Relaxed structures from a DFT study of antisite disorder in Al3Sc (Pm-3m); long-range order parameter 0.74, where 1 is ordered and 0 random

They can include metastable forms, forms that only their symmetry keeps from distorting, and reference structures, such as a clean host or a free molecule. Many lattices were held, and may come from another functional. Learned potentials proposed many of the starting structures, and made any amorphous part.

A periodic cell (156 Al and 52 Sc atoms), relaxed in PBEsol with the lattice free:
208
Lattice="0.0072 8.1989 -12.3115 -0.0001 12.3242 8.225 16.4834 0.0044 -0.0066" pbc="T T T"
Sc 4.116 8.279 -12.247
Al 6.157 8.215 -10.277
Al 10.309 8.234 -10.262
Al 14.493 8.208 -10.31
Al 4.112 10.319 -10.271
Al 8.24 10.287 -10.287
Al 12.375 10.273 -10.292
Al 2.01 8.233 -10.238
Al 0.008 10.264 -10.241
Al 6.206 6.12 -8.285
Al 4.119 8.188 -8.304
Sc 8.161 8.268 -8.292
Sc 12.472 8.267 -8.269
Al 2.067 6.088 -8.21
Sc 10.311 6.134 -8.235
Al 14.392 6.147 -8.202
Sc 16.431 8.155 -8.173
Al 2.044 10.241 -8.21
Al 10.305 10.235 -8.242
Al 6.13 10.252 -8.22
Al 14.483 10.292 -8.213
Sc 12.347 12.247 -8.236
Al 0.02 12.287 -8.204
Sc 4.144 12.341 -8.177
Sc 8.24 12.277 -8.164
Al 2.014 14.276 -8.218
Al 14.444 14.316 -8.209
Al 10.336 14.356 -8.205
Sc 4.205 6.15 -6.265
Sc 14.388 16.447 -6.286
Al 10.333 4.112 -6.153
Al 8.236 6.154 -6.156
Al 12.349 6.156 -6.157
Al 2.073 8.171 -6.178
Al 6.2 8.243 -6.169
Al 14.401 8.196 -6.157
Al 4.111 10.214 -6.224
Al 0.015 10.261 -6.198
Al 2.034 12.297 -6.203
Al 10.32 12.291 -6.16
Al 14.446 12.271 -6.182
Al 0.012 14.347 -6.181
Al 12.344 14.368 -6.179
Al 10.353 16.418 -6.158
Al 6.223 4.101 -6.112
Al 14.401 4.097 -6.138
Al 2.057 4.156 -6.139
Al 16.477 6.138 -6.141
Sc 10.295 8.221 -6.129
Al 8.199 10.235 -6.118
Al 12.392 10.258 -6.149
Al 6.184 12.31 -6.15
Al 4.129 14.394 -6.117
Al 8.231 14.364 -6.148
Al 2.038 16.301 -6.132
Al 6.133 16.403 -6.106
Sc 4.126 12.275 -4.165
Sc 14.424 14.324 -4.155
Sc 8.306 4.081 -4.075
Sc 12.383 4.075 -4.061
Sc 16.418 4.108 -4.097
Al 4.131 4.188 -4.114
Al 6.179 6.116 -4.091
Al 14.401 6.14 -4.115
Al 2.089 6.154 -4.149
Al 10.332 6.162 -4.086
Sc 16.402 8.212 -4.133
Sc 4.169 8.273 -4.129
Al 2.068 10.23 -4.133
Al 6.197 10.282 -4.087
Al 14.432 10.298 -4.096
Sc 0.072 12.238 -4.094
Sc 12.29 12.223 -4.064
Sc 8.255 12.323 -4.123
Al 10.321 14.34 -4.096
Al 2.069 14.352 -4.105
Al 6.167 14.376 -4.104
Sc 0.076 16.444 -4.057
Sc 8.294 16.405 -4.093
Al 6.159 18.468 -4.099
Al 10.301 18.501 -4.084
Al 14.453 18.467 -4.127
Al 16.487 20.52 -4.088
Sc 8.189 8.2 -3.968
Sc 12.438 8.239 -4.032
Al 10.265 10.224 -4.026
Al 4.08 16.416 -4.012
Sc 12.277 16.458 -4.044
Al 2.038 18.538 -3.982
Al 4.098 2.139 -2.063
Al 8.239 2.053 -2.055
Al 2.07 4.149 -2.07
Al 6.144 4.127 -2.079
Al 4.143 6.143 -2.054
Al 16.468 6.162 -2.054
Al 6.167 12.324 -2.053
Al 8.238 14.337 -2.068
Al 12.345 14.325 -2.067
Al 4.173 14.372 -2.079
Al 6.184 16.412 -2.086
Al 14.441 16.425 -2.102
Al 8.199 18.46 -2.05
Al 12.409 18.495 -2.051
Al 0.01 2.04 -2.011
Al 12.389 2.036 -2.044
Al 10.335 4.101 -2.046
Al 14.426 4.103 -2.042
Al 8.249 6.143 -1.972
Al 12.369 6.147 -2.028
Sc 2.091 8.215 -2.005
Al 6.142 8.212 -1.98
Al 10.313 8.207 -2.001
Al 14.435 8.207 -2.021
Al 4.139 10.306 -2.02
Al 8.221 10.285 -1.986
Al 12.358 10.26 -1.996
Al 16.476 10.253 -2.026
Al 2.126 12.307 -2.019
Al 10.282 12.288 -2.013
Al 14.425 12.287 -2.049
Al 0.054 14.361 -2.03
Al 2.111 16.448 -1.99
Al 10.288 16.368 -2.031
Al 0.004 18.507 -2.042
Al 4.116 18.457 -2.039
Sc 8.279 4.029 -0.054
Al 8.221 8.261 -0.051
Sc 8.251 0.027 -0.013
Sc 12.36 0.026 0.007
Al 14.472 2.026 -0.012
Al 2.027 2.079 0.014
Al 6.142 2.09 -0.023
Al 10.327 2.054 -0.005
Al 4.105 4.085 -0.038
Sc 12.391 4.08 -0.015
Sc 16.442 4.127 -0.018
Al 2.072 6.117 0.008
Al 6.165 6.143 -0.027
Al 14.411 6.13 0.009
Al 10.34 6.166 -0.018
Sc 12.429 8.206 0.013
Al 10.302 10.242 0.044
Al 2.06 10.295 0.027
Al 6.184 10.311 0.03
Al 14.402 10.279 0.029
Al 4.179 12.31 0.034
Sc 12.36 12.327 0.024
Sc 16.434 12.307 0.018
Sc 8.258 12.357 0.036
Al 6.115 14.34 0.017
Al 14.434 14.345 -0.011
Sc 2.255 14.409 0.02
Al 10.315 14.364 0.014
Sc 8.231 16.321 -0.002
Sc 12.433 16.349 -0.022
Al 4.275 16.448 -0.038
Sc 16.38 16.446 0.016
Sc 4.144 8.232 0.083
Sc 16.389 8.207 0.071
Sc 8.271 6.224 1.944
Al 2.054 4.096 2.046
Al 6.16 4.114 1.996
Al 10.301 4.104 2.032
Al 4.12 6.078 1.996
Al 2.044 8.213 1.984
Al 6.223 8.226 2.039
Al 10.329 8.236 2.049
Al 2.072 12.334 2.035
Al 14.452 4.109 2.08
Al 0.003 6.097 2.071
Al 12.355 6.142 2.075
Al 8.27 10.243 2.08
Al 0.011 10.307 2.064
Al 4.097 10.34 2.061
Al 12.363 10.262 2.076
Al 6.189 12.347 2.092
Al 10.315 12.309 2.066
Al 14.424 12.34 2.078
Al 0.031 14.392 2.056
Al 8.253 14.373 2.09
Al 12.371 14.369 2.073
Al 4.165 14.511 2.12
Al 14.388 8.205 2.16
Sc 4.015 8.107 4.022
Sc 0.109 8.242 4.003
Al 6.207 6.178 4.108
Al 12.302 8.205 4.076
Sc 6.142 10.244 4.131
Al 2.088 10.316 4.071
Al 10.328 10.275 4.113
Al 14.415 10.294 4.072
Sc 0.026 12.363 4.114
Sc 4.071 12.414 4.127
Sc 8.293 12.382 4.14
Sc 12.355 12.357 4.096
Al 6.181 14.412 4.139
Al 10.33 14.38 4.115
Al 14.434 14.364 4.13
Al 2.05 14.456 4.131
Sc 8.289 8.21 4.177
Al 12.349 10.286 6.132
Al 0.038 10.3 6.175
Al 8.242 10.289 6.176
Al 6.128 12.321 6.178
Al 10.328 12.325 6.169
Al 14.447 12.304 6.175
Al 2.031 12.373 6.24
Sc 3.973 10.184 6.283

A periodic cell (156 Al and 52 Sc atoms), relaxed in PBEsol with the lattice free:
208
Lattice="-12.3119 -8.1985 -4.0973 -8.2259 4.1017 12.341 -4.1151 12.3369 -8.2393" pbc="T T T"
Al -14.345 4.111 -10.314
Al -12.286 6.19 -10.257
Al -10.236 8.252 -10.255
Sc -16.366 4.126 -8.28
Al -6.197 10.214 -8.266
Al -14.371 2.071 -8.195
Sc -12.335 4.144 -8.21
Al -14.351 6.171 -8.216
Al -10.244 6.203 -8.225
Sc -12.353 8.236 -8.222
Al -8.201 8.199 -8.229
Sc -4.207 12.311 -8.181
Sc -12.146 -2.017 -6.161
Al -12.279 2.037 -6.16
Al -10.214 4.096 -6.196
Al -16.364 6.169 -6.163
Al -12.302 6.188 -6.185
Al -8.21 6.196 -6.203
Al -14.417 8.237 -6.165
Al -10.26 8.217 -6.213
Al -6.21 8.192 -6.207
Al -8.259 10.213 -6.228
Al -4.142 10.234 -6.188
Al -14.39 -0.017 -6.127
Al -10.163 0.047 -6.106
Al -16.497 2.096 -6.143
Al -14.376 4.124 -6.143
Sc -18.639 4.226 -6.083
Al -6.206 12.322 -6.146
Sc -4.183 4.132 -4.196
Sc -12.348 8.207 -4.151
Al -10.231 10.236 -4.192
Sc -8.351 12.431 -4.228
Al -14.343 -2.017 -4.061
Al -10.204 -2.005 -4.051
Sc -16.505 -0.029 -4.053
Sc -12.294 0.018 -4.053
Al -8.21 0.052 -4.098
Al -6.206 2.048 -4.128
Al -18.527 2.113 -4.091
Sc -14.36 2.064 -4.05
Al -10.239 2.065 -4.088
Sc -12.241 4.191 -4.117
Sc -8.217 4.156 -4.084
Al -14.353 6.175 -4.1
Al -10.239 6.219 -4.131
Al -6.188 6.235 -4.13
Al -8.298 8.127 -4.126
Sc -4.041 8.184 -4.138
Sc -6.332 10.158 -4.111
Sc -12.257 -4.13 -3.978
Sc -16.403 4.152 -4.043
Al -18.512 6.183 -4.015
Sc -16.359 8.225 -4.001
Al -8.204 -2.021 -2.081
Al -6.215 -0.003 -2.086
Al -8.227 2.034 -2.062
Al -4.114 2.072 -2.069
Al -18.529 4.137 -2.058
Al -6.17 4.119 -2.063
Sc -2.028 4.155 -2.061
Al -8.228 6.199 -2.056
Al -4.145 6.168 -2.08
Al -6.211 8.18 -2.067
Al -18.497 8.253 -2.058
Al -16.422 10.348 -2.075
Al -12.308 -6.18 -2.038
Al -14.374 -4.083 -2.015
Al -10.207 -4.115 -2.035
Al -16.429 -2.02 -2.016
Al -12.302 -1.988 -1.99
Al -14.346 -0.017 -1.979
Al -10.253 0.02 -2.021
Al -12.299 2.037 -1.994
Al -16.468 2.062 -2.023
Al -14.334 4.147 -2.028
Al -10.26 4.134 -2.047
Al -20.526 6.191 -2.022
Al -16.406 6.183 -2.017
Al -12.315 6.207 -2.044
Al -10.255 8.237 -2.033
Al -14.325 8.297 -2.018
Al -8.319 10.283 -2.021
Sc -12.182 10.438 -2.005
Al -10.207 12.464 -1.983
Al -14.379 -6.16 -0.057
Sc -12.237 -4.125 -0.073
Sc -16.505 -4.07 -0.029
Al -6.124 -2.085 -0.017
Al -14.341 -2.017 0.045
Al -10.29 -2.027 0.021
Sc -4.052 -0.051 -0.042
Sc -16.464 0.019 0
Al -12.308 0.008 0.049
Al -14.341 2.037 0.014
Al -10.295 2.042 0.002
Sc -6.185 2.045 0.008
Al -18.495 2.099 0.013
Al -2.082 2.072 -0.009
Al -20.537 4.12 -0.02
Sc -16.384 4.127 -0.014
Sc -12.303 4.158 -0.005
Sc -8.298 4.182 0.014
Sc -4.118 4.173 0.043
Al -18.495 6.15 0.022
Al -22.557 6.168 0.023
Al -14.388 6.191 0.017
Al -10.287 6.196 0.019
Al -6.195 6.153 -0.005
Sc -16.448 8.249 -0.026
Sc -12.338 8.178 0.049
Al -18.464 10.317 0.018
Al -14.337 10.331 -0.015
Al -10.294 14.409 -0.011
Sc -8.254 -0.055 0.052
Sc -8.208 8.159 0.053
Sc -20.444 8.279 0.068
Al -10.238 10.273 0.062
Al -12.293 12.375 0.062
Al -8.26 12.357 0.105
Al -6.167 -0.051 1.989
Al -18.46 0.023 2.029
Al -20.552 2.094 1.984
Al -8.271 2.09 2.025
Al -4.086 2.071 2.017
Al -22.591 4.121 1.978
Al -18.48 4.09 1.994
Al -6.212 4.146 2.037
Al -20.529 6.136 2.027
Al -14.398 12.339 2.03
Al -12.377 14.362 1.98
Sc -14.329 -4.182 2.064
Al -8.221 -2.07 2.061
Al -16.405 -2.016 2.053
Al -12.315 -2.036 2.061
Al -14.352 0.029 2.071
Al -10.338 0.001 2.055
Al -12.347 2.034 2.072
Al -16.421 2.086 2.062
Al -14.381 4.112 2.08
Al -10.322 4.116 2.074
Al -16.378 6.154 2.071
Al -12.344 6.178 2.093
Al -8.245 6.171 2.082
Al -18.454 8.222 2.093
Al -14.365 8.237 2.07
Al -10.296 8.222 2.089
Al -6.204 8.233 2.075
Al -16.429 10.316 2.064
Al -12.334 10.256 2.053
Al -8.229 10.295 2.074
Al -10.235 12.355 2.059
Sc -20.465 -0.009 4.01
Sc -8.17 0.055 4
Al -18.446 2.197 4.043
Sc -16.42 -4.016 4.117
Al -18.491 -2.064 4.103
Al -14.341 -2.005 4.113
Sc -16.491 0.028 4.12
Al -12.301 -0.028 4.079
Al -14.364 2.03 4.111
Al -10.329 2.035 4.093
Al -6.21 2.1 4.055
Sc -20.653 4.106 4.056
Sc -12.339 4.123 4.119
Sc -8.248 4.108 4.112
Sc -18.398 6.033 4.084
Al -14.401 6.196 4.122
Al -10.329 6.186 4.109
Al -6.186 6.173 4.107
Al -12.348 8.223 4.11
Sc -8.213 8.196 4.117
Sc -16.412 8.277 4.081
Al -14.373 10.289 4.105
Al -10.284 10.274 4.068
Sc -12.336 12.339 4.07
Al -10.249 -2 4.158
Al -16.344 4.08 4.16
Al -14.369 0.007 6.135
Al -10.271 0.015 6.147
Al -12.343 2.017 6.124
Al -10.327 4.109 6.128
Al -12.359 6.172 6.131
Al -8.253 6.156 6.13
Al -14.403 8.237 6.122
Al -10.318 8.21 6.125
Al -12.344 10.263 6.091
Sc -18.51 -4.131 6.195
Al -20.558 -2.052 6.18
Al -16.425 -2.045 6.188
Al -18.48 -0.077 6.206
Al -8.248 1.976 6.17
Al -16.429 2.083 6.22
Al -4.218 2.089 6.188
Al -14.418 4.105 6.191
Al -6.195 4.108 6.177
Al -16.408 6.159 6.173
Sc -8.334 4.118 8.126
Sc -12.366 0.003 8.224
Al -10.29 1.994 8.19
Al -14.41 2.077 8.237
Sc -12.32 4.097 8.217
Al -10.321 6.194 8.198
Al -10.271 10.225 8.182
Al -18.471 -2.089 8.263
Sc -16.423 -0.03 8.259
Al -12.343 2.006 10.279
Al -10.281 4.105 10.25

A periodic cell (156 Al and 52 Sc atoms), relaxed in PBEsol with the lattice free:
208
Lattice="-4.1223 12.3332 0.0003 -0.0086 -0.0032 -16.4162 -16.4334 -4.0924 -0.0093" pbc="T T T"
Sc -12.367 4.119 -16.419
Al -8.251 4.149 -16.415
Al -2.067 6.161 -16.408
Sc -12.409 8.143 -16.416
Al -6.206 10.277 -16.415
Al -16.434 -2.018 -14.379
Al -14.399 0.023 -14.401
Al -6.208 -0.039 -14.438
Al -2.035 0.04 -14.37
Al -16.458 2.068 -14.402
Al -12.364 2.1 -14.403
Al -8.221 2.107 -14.419
Al -18.494 4.09 -14.403
Al -14.449 4.113 -14.407
Al -10.278 4.111 -14.379
Al -6.226 4.105 -14.436
Al -2.056 4.084 -14.361
Al -16.503 6.114 -14.429
Al -12.362 6.13 -14.368
Al -8.23 6.147 -14.368
Al -18.429 8.201 -14.405
Al -10.288 8.177 -14.416
Al -6.178 8.173 -14.386
Al -12.345 10.246 -14.373
Al -8.233 10.24 -14.428
Al -4.068 10.262 -14.378
Al -10.254 0.048 -14.298
Al -4.116 2.109 -14.333
Sc -4.159 6.052 -14.341
Sc -12.31 -2.061 -14.247
Sc -14.491 8.175 -14.25
Al -8.129 0.003 -12.468
Sc -4.161 -0.025 -12.37
Al -6.237 2.063 -12.399
Al -10.251 2.158 -12.389
Al -8.209 4.107 -12.408
Al -10.263 6.07 -12.364
Sc -6.192 10.272 -12.385
Al -14.386 -2.031 -12.28
Al -10.176 -2.045 -12.298
Sc -16.406 0.02 -12.307
Sc -12.434 0.149 -12.334
Al -14.433 2.095 -12.315
Al -2.08 2.072 -12.302
Sc -16.449 4.089 -12.294
Sc -12.42 4.115 -12.33
Al -4.186 4.14 -12.299
Al -2.07 6.108 -12.288
Al -18.475 6.162 -12.319
Al -6.212 6.183 -12.317
Sc -12.249 8.122 -12.271
Sc -8.313 8.246 -12.305
Sc -4.065 8.219 -12.258
Sc -20.478 8.252 -12.349
Al -10.326 10.263 -12.328
Al -14.439 6.157 -12.247
Al -16.519 8.187 -12.225
Al -12.282 -2.003 -10.352
Sc -10.103 0.099 -10.427
Sc -4.282 2.131 -10.353
Al -16.441 -2.033 -10.268
Al -14.399 0.026 -10.25
Al -6.255 -0.028 -10.288
Al -2.092 0.052 -10.29
Al -16.472 2.054 -10.257
Al -8.145 2.191 -10.263
Al -18.479 4.134 -10.251
Al -14.42 4.119 -10.255
Al -10.311 4.057 -10.285
Al -2.091 4.102 -10.269
Al -6.194 4.166 -10.252
Sc -8.254 6.05 -10.339
Al -16.45 6.167 -10.262
Al -14.373 8.225 -10.312
Al -6.211 8.204 -10.265
Al -18.502 8.251 -10.261
Al -12.311 10.279 -10.278
Al -4.123 10.295 -10.262
Al -12.332 2.081 -10.236
Al -12.328 6.147 -10.247
Al -4.116 6.144 -10.236
Al -10.287 8.225 -10.213
Al -8.254 10.285 -10.246
Al -10.242 -2.026 -8.257
Sc -16.422 8.259 -8.261
Al -14.376 -2.064 -8.217
Sc -16.399 0.019 -8.191
Sc -12.373 -0.045 -8.195
Sc -4.145 -0.043 -8.156
Sc -0.012 0.014 -8.217
Al -18.479 2.072 -8.193
Al -14.367 2.077 -8.197
Al -2.089 2.068 -8.231
Sc -16.442 4.114 -8.202
Sc -12.434 4.192 -8.202
Al -18.485 6.205 -8.229
Al -14.422 6.204 -8.228
Al -10.308 6.157 -8.178
Al -6.178 6.205 -8.2
Sc -12.346 8.205 -8.226
Sc -4.091 8.241 -8.2
Al -10.299 10.248 -8.186
Al -6.169 10.285 -8.216
Sc -8.148 -0.053 -8.09
Sc -10.257 2.091 -8.149
Al -6.163 2.09 -8.12
Sc -4.111 4.166 -8.111
Sc -8.247 8.24 -8.145
Sc -8.194 4.189 -8.044
Al -16.414 -2.045 -6.151
Al -16.427 2.085 -6.166
Al -18.491 4.142 -6.166
Al -18.453 8.236 -6.157
Al -6.153 8.238 -6.157
Al -4.107 10.285 -6.167
Al -12.307 -2.087 -6.138
Al -14.36 0.012 -6.149
Al -10.284 -0.03 -6.126
Al -6.161 -0.008 -6.11
Al -2.046 -0.003 -6.148
Al -12.355 2.101 -6.125
Al -8.19 2.067 -6.105
Al -4.125 2.055 -6.125
Al -14.381 4.137 -6.116
Al -6.15 4.146 -6.111
Al -2.038 4.136 -6.135
Al -10.362 4.155 -6.078
Al -16.441 6.22 -6.137
Al -12.361 6.206 -6.092
Al -8.233 6.211 -6.094
Al -4.108 6.206 -6.139
Al -14.389 8.237 -6.13
Al -10.336 8.216 -6.101
Al -12.358 10.218 -6.1
Al -8.234 10.276 -6.141
Al -14.353 -2.071 -4.127
Al -10.253 -2.075 -4.111
Sc -4.164 -0.056 -4.095
Sc -12.339 0.015 -4.093
Sc -8.205 0.037 -4.087
Sc -16.373 0.084 -4.119
Al -18.488 2.083 -4.11
Al -14.339 2.121 -4.117
Al -10.315 2.109 -4.106
Al -6.156 2.07 -4.082
Sc -2.052 2.074 -4.103
Sc -16.466 4.088 -4.137
Al -12.349 4.147 -4.095
Sc -8.201 4.122 -4.121
Sc -4.165 4.209 -4.063
Al -18.442 6.201 -4.134
Al -14.395 6.184 -4.117
Al -10.321 6.2 -4.081
Al -6.195 6.203 -4.072
Sc -20.51 8.181 -4.117
Al -12.376 8.218 -4.099
Sc -4.116 8.222 -4.098
Al -16.407 8.255 -4.096
Sc -8.187 8.252 -4.136
Al -10.334 10.219 -4.068
Al -6.164 10.289 -4.103
Al -16.377 -2.047 -2.092
Al -12.317 -2.047 -2.095
Al -14.36 0.016 -2.063
Al -10.284 0.008 -2.091
Al -2.033 -0.015 -2.072
Al -4.139 2.04 -2.091
Al -12.329 2.126 -2.092
Al -14.401 4.121 -2.07
Al -10.277 4.143 -2.069
Al -2.022 4.157 -2.06
Al -16.44 6.137 -2.096
Al -12.345 6.149 -2.119
Al -18.465 8.24 -2.115
Al -14.386 8.215 -2.13
Al -10.3 8.162 -2.092
Al -12.372 10.24 -2.087
Al -4.117 10.282 -2.064
Al -6.183 0.017 -2.015
Al -16.437 2.114 -2.025
Al -8.241 2.123 -2.017
Al -18.46 4.126 -2.045
Al -6.238 4.146 -2.016
Al -8.234 6.176 -2.029
Al -4.117 6.196 -2.005
Al -6.19 8.231 -2.046
Al -8.18 10.229 -2.03
Sc -4.093 4.02 -0.094
Sc -16.463 8.207 -0.132
Sc -4.106 8.282 -0.056
Sc -16.424 -4.085 -0.016
Al -10.299 -2.083 -0.01
Al -14.339 -2.041 -0.022
Sc -16.399 -0.013 -0.04
Sc -8.295 0.02 -0.048
Sc -12.302 0.057 -0.043
Sc -4.062 0.096 -0.004
Al -14.409 2.092 -0.018
Al -10.262 2.139 -0.022
Al -6.245 2.081 -0.031
Al -2.01 2.063 -0.033
Al -16.47 4.092 -0.009
Al -14.465 6.114 -0.019
Al -18.471 6.153 -0.028
Al -10.257 6.179 -0.03
Al -6.184 6.17 -0.005
Al -8.19 8.179 -0.025
Sc -10.226 10.18 -0.048
